Relaxed structures from a DFT study of MoOCl2 adsorbed on Si-terminated Mo5Si3(110)

They can include metastable forms and reference structures, such as a clean host or a free molecule. Learned potentials proposed many of the starting structures, and made any amorphous part.

A slab (Cl2Mo31OSi24), relaxed in rev-vdW-DF2 with the first 21 atoms held:
58
Lattice="10.0396 0 0 -0.743 10.012 0 0 0 22.5" pbc="T T F"
Si 9.141 0.834 6
Si 7.344 2.503 6
Si 5.547 4.172 6
Si 3.75 5.84 6
Si 1.953 7.509 6
Si 0.156 9.178 6
Mo 6.842 0.161 7.01
Mo 1.4 1.508 7.01
Mo 3.248 3.498 7.01
Mo 7.846 4.845 7.01
Mo -0.346 6.835 7.01
Mo 4.251 8.183 7.01
Si 4.121 0.834 7.129
Si 0.527 4.172 7.129
Si 6.973 7.509 7.129
Mo 8.93 2.409 8.058
Mo 5.758 2.597 8.058
Mo 5.335 5.746 8.058
Mo 2.164 5.935 8.058
Mo 1.741 9.083 8.058
Mo 8.61 9.272 8.058
Mo 5 0.008 9.406
Si 0.777 0.824 9.381
Si 7.461 0.817 9.368
Mo 3.232 1.66 9.436
Mo 1.421 3.331 9.404
Si 3.853 4.191 9.407
Si 7.225 4.168 9.384
Mo -0.359 5.005 9.419
Mo 7.861 6.683 9.437
Si 0.305 7.488 9.406
Si 3.612 7.501 9.382
Mo 6.082 8.322 9.417
Mo 8.9 2.371 10.734
Mo 5.713 2.599 10.728
Mo 8.619 9.235 10.735
Mo 5.387 5.724 10.753
Mo 2.195 5.944 10.808
Mo 1.71 9.123 10.758
Si 0.498 4.074 11.639
Mo 6.835 0.162 11.721
Mo 4.257 8.212 11.718
Si 4.168 0.781 11.794
Mo 1.406 1.487 11.811
Mo 3.235 3.401 11.833
Mo 7.858 4.857 11.796
Mo -0.426 6.867 11.83
Si 6.918 7.559 11.801
Si 9.1 0.802 12.771
Si 7.321 2.479 12.761
Si 5.556 4.111 12.791
Si 1.995 7.646 12.836
Si 0.121 9.193 12.838
Si 3.929 5.996 12.881
Mo 1.501 5.309 13.483
Cl 2.159 2.666 13.963
Cl 9.121 5.689 13.995
O 3.251 5.5 14.338

A slab (Cl2Mo31OSi24), relaxed in rev-vdW-DF2 with the first 21 atoms held:
58
Lattice="10.0396 0 0 -0.743 10.012 0 0 0 22.5" pbc="T T F"
Si 9.141 0.834 6
Si 7.344 2.503 6
Si 5.547 4.172 6
Si 3.75 5.84 6
Si 1.953 7.509 6
Si 0.156 9.178 6
Mo 6.842 0.161 7.01
Mo 1.4 1.508 7.01
Mo 3.248 3.498 7.01
Mo 7.846 4.845 7.01
Mo -0.346 6.835 7.01
Mo 4.251 8.183 7.01
Si 4.121 0.834 7.129
Si 0.527 4.172 7.129
Si 6.973 7.509 7.129
Mo 8.93 2.409 8.058
Mo 5.758 2.597 8.058
Mo 5.335 5.746 8.058
Mo 2.164 5.935 8.058
Mo 1.741 9.083 8.058
Mo 8.61 9.272 8.058
Mo 5.019 0.013 9.444
Si 0.768 0.835 9.374
Si 7.462 0.842 9.412
Mo 3.239 1.65 9.419
Mo 1.423 3.345 9.409
Si 3.871 4.18 9.377
Si 7.224 4.181 9.415
Mo -0.349 4.988 9.433
Mo 7.892 6.671 9.386
Si 0.298 7.501 9.378
Si 3.634 7.515 9.393
Mo 6.094 8.334 9.459
Mo 8.916 2.428 10.745
Mo 5.351 5.76 10.72
Mo 1.751 9.085 10.73
Mo 5.77 2.598 10.763
Mo 2.148 5.971 10.755
Mo 8.626 9.266 10.763
Mo 1.405 1.507 11.72
Mo 3.254 3.495 11.726
Si 7.165 7.419 11.662
Si 4.071 0.884 11.797
Si 0.602 4.106 11.767
Mo -0.275 6.821 11.818
Mo 4.224 8.213 11.843
Mo 6.852 0.151 11.873
Mo 7.902 4.853 11.921
Si 9.177 0.835 12.773
Si 7.354 2.48 12.811
Si 3.696 5.772 12.826
Si 1.979 7.554 12.842
Si 0.193 9.211 12.798
Si 5.498 4.167 12.851
O 5.528 8.74 13.228
Mo 5.896 6.552 13.533
Cl 8.861 5.888 13.964
Cl 5.805 6.778 15.813
